Relaxed structures: P4mm BaTiO3(100) on P4/nmm PbBrF(001)

1 cell of BaTiO3(100) on 1 of PbBrF(001), with [001] along [100]; the film is strained by +5.0% and +3.4% in the plane and −2.5% along its normal. The learned potential PET-MAD placed the film on the substrate, for up to three pairs of terminations. DFT then relaxed up to 6 Å on each side of the interface, with the rest of the substrate held and the rest of the film rigid, and the same atoms of each slab alone.

The interface (5 Ba, 6 Br, 6 F, 15 O, 6 Pb and 5 Ti atoms), relaxed in r2SCAN+rVV10:
43
Lattice="4.1742 0 0 0 4.1742 0 0 0 53.76" pbc="T T F"
Br 2.091 0.005 6.635
Pb 4.17 2.081 7.911
F 0.002 0.003 9.375
F 2.092 2.089 9.372
Pb 2.087 0.002 10.831
Br 0 2.087 12.043
Br 2.087 0 14.303
Pb 0 2.087 15.495
F 0 0 16.948
F 2.087 2.087 16.948
Pb 2.087 0 18.4
Br 0 2.087 19.592
Br 2.087 0 21.853
Pb 4.166 2.091 23.047
F 0.002 0 24.497
F 2.084 2.086 24.497
Pb 2.067 0.02 25.96
Br 4.171 2.089 27.062
O 2.162 1.873 29.702
O 0.209 4.095 29.703
Ti 0.382 1.7 29.798
Ba 2.386 3.869 31.542
O 0.167 1.916 31.64
Ti 0.392 1.69 33.59
O 2.211 1.843 33.573
O 0.24 4.046 33.573
O 0.176 1.904 35.506
Ba 2.396 3.862 35.504
Ti 0.387 1.693 37.443
O 2.213 1.862 37.444
O 0.241 4.045 37.444
O 0.176 1.904 39.385
Ba 2.396 3.862 39.382
Ti 0.387 1.693 41.322
O 2.213 1.862 41.322
O 0.241 4.045 41.323
O 0.17 1.911 43.245
Ba 2.401 3.854 43.234
Ti 0.377 1.705 45.229
O 2.241 1.827 45.213
O 0.256 4.016 45.213
Ba 2.432 3.829 46.995
O 0.155 1.924 47.074

The strained slab of P4mm BaTiO3(100) alone (5 Ba, 15 O and 5 Ti atoms), relaxed in r2SCAN+rVV10:
25
Lattice="4.1742 0 0 0 4.1742 0 0 0 30.72" pbc="T T F"
O 2.14 1.899 6.68
O 0.182 4.115 6.68
Ti 0.362 1.719 6.783
Ba 2.369 3.886 8.504
O 0.161 1.92 8.613
O 2.201 1.852 10.55
O 0.23 4.054 10.549
Ti 0.384 1.697 10.568
O 0.166 1.912 12.48
Ba 2.386 3.87 12.478
Ti 0.377 1.702 14.418
O 2.203 1.87 14.418
O 0.231 4.053 14.419
O 0.166 1.912 16.359
Ba 2.386 3.87 16.357
Ti 0.377 1.702 18.296
O 2.203 1.87 18.297
O 0.231 4.053 18.297
O 0.161 1.919 20.22
Ba 2.392 3.862 20.209
Ti 0.367 1.713 22.203
O 2.231 1.835 22.188
O 0.246 4.024 22.188
O 0.146 1.933 24.049
Ba 2.422 3.837 23.969

The interface (5 Ba, 6 Br, 6 F, 15 O, 6 Pb and 5 Ti atoms), relaxed in r2SCAN+rVV10:
43
Lattice="4.1742 0 0 0 4.1742 0 0 0 56" pbc="T T F"
Br 2.091 0.005 7.348
Pb 4.17 2.081 8.624
F 0.002 0.003 10.088
F 2.092 2.089 10.085
Pb 2.087 0.002 11.544
Br 0 2.087 12.756
Br 2.087 0 15.016
Pb 0 2.087 16.208
F 0 0 17.661
F 2.087 2.087 17.661
Pb 2.087 0 19.113
Br 0 2.087 20.305
Br 2.087 0 22.566
Pb 4.17 2.087 23.751
F 4.169 0 25.21
F 2.083 2.087 25.211
Pb 2.081 0.001 26.648
Br 4.165 2.089 27.866
O 1.937 4.12 31.24
Ba 0.009 1.872 31.329
O 2.021 2.049 33.117
Ti 2.143 3.913 33.09
O 4.006 4.034 33.118
Ba 4.163 1.893 35.095
O 1.94 4.113 35.081
O 2.007 2.077 37.004
Ti 2.153 3.9 37.002
O 3.979 4.068 37.003
Ba 4.162 1.893 38.941
O 1.942 4.11 38.944
O 2.007 2.077 40.882
Ti 2.153 3.9 40.881
O 3.979 4.068 40.882
Ba 4.162 1.893 42.82
O 1.942 4.11 42.822
Ti 2.16 3.892 44.735
O 2.004 2.08 44.751
O 3.974 4.051 44.752
O 1.939 4.115 46.685
Ba 4.152 1.899 46.8
Ti 2.141 3.912 48.521
O 1.962 2.137 48.627
O 3.917 4.091 48.629

The strained slab of P4mm BaTiO3(100) alone (5 Ba, 15 O and 5 Ti atoms), relaxed in r2SCAN+rVV10:
25
Lattice="4.1742 0 0 0 4.1742 0 0 0 30.72" pbc="T T F"
Ba 0.004 1.869 6.748
O 1.918 4.129 6.665
O 2.008 2.052 8.531
Ti 2.131 3.917 8.512
O 3.995 4.04 8.531
Ba 4.152 1.895 10.521
O 1.928 4.117 10.496
O 1.996 2.08 12.424
Ti 2.142 3.903 12.423
O 3.968 4.071 12.423
Ba 4.151 1.897 14.362
O 1.931 4.114 14.364
O 1.996 2.08 16.302
Ti 2.142 3.903 16.301
O 3.968 4.071 16.302
Ba 4.151 1.897 18.24
O 1.931 4.114 18.243
O 1.992 2.084 20.172
Ti 2.149 3.896 20.156
O 3.962 4.055 20.172
O 1.928 4.118 22.105
Ba 4.14 1.903 22.22
Ti 2.13 3.916 23.941
O 1.951 2.141 24.047
O 3.905 4.095 24.049
